Relaxed structures: MoSSe on MoTeS

In the stack, the two sheets are strained by up to about 3% to share a cell.

The stack (Mo25S25Se13Te12), relaxed in r2SCAN+rVV10:
75
Lattice="11.6494 0 0 -5.8247 10.0887 0 0 0 24.0123" pbc="T T F"
Te 1.941 0 7.002
Te 7.766 0 7.003
Te -0.971 1.681 7.003
Te 4.854 1.682 7.003
Te 1.942 3.363 7.003
Te 7.766 3.363 7.003
Te -0.971 5.044 7.004
Te 4.854 5.045 7.003
Te -3.883 6.726 7.003
Te 1.941 6.726 7.004
Te -0.971 8.407 7.003
Te 4.854 8.407 7.002
Mo 5.824 0.001 8.89
Mo 11.648 0 8.889
Mo 2.912 1.684 8.889
Mo 8.736 1.681 8.889
Mo -0.001 3.363 8.891
Mo 5.826 3.363 8.889
Mo -2.911 5.043 8.89
Mo 2.913 5.045 8.891
Mo 0 6.726 8.892
Mo 5.826 6.724 8.889
Mo -2.911 8.408 8.889
Mo 2.911 8.406 8.89
S 1.94 0.004 10.346
S 4.854 8.402 10.349
S 4.854 1.685 10.358
S 10.673 1.68 10.353
S 1.938 3.364 10.357
S 7.767 3.362 10.359
S -0.971 5.045 10.36
S 4.857 5.041 10.357
S -3.878 6.726 10.351
S 1.942 6.724 10.36
S -0.968 8.412 10.356
S 1.94 10.087 10.358
Se 5.24 0.424 13.79
Se 8.378 1.207 13.79
Se -0.133 1.983 13.795
Se 3.002 2.755 13.791
Se 6.133 3.533 13.789
Se -2.378 4.31 13.789
Se 0.759 5.085 13.789
Se 3.891 5.864 13.791
Se 7.025 6.637 13.798
Se -1.485 7.408 13.792
Se 1.653 8.191 13.79
Se 4.789 8.969 13.8
Se -3.721 9.737 13.801
Mo 0.311 0.171 15.494
Mo 3.448 0.946 15.491
Mo 6.583 1.722 15.488
Mo 9.72 2.499 15.49
Mo 1.208 3.275 15.49
Mo 4.343 4.051 15.489
Mo 7.478 4.825 15.49
Mo -1.034 5.601 15.49
Mo 2.101 6.379 15.49
Mo 5.237 7.155 15.493
Mo -3.275 7.928 15.493
Mo -0.139 8.705 15.49
Mo 2.997 9.484 15.491
S 5.239 0.429 17.015
S 8.375 1.206 17.015
S -0.138 1.982 17.016
S 2.999 2.757 17.015
S 6.135 3.532 17.015
S -2.378 4.309 17.016
S 0.758 5.085 17.016
S 3.895 5.861 17.015
S 7.031 6.637 17.017
S -1.483 7.413 17.016
S 1.654 8.19 17.016
S 4.791 8.966 17.018
S -3.722 9.741 17.018
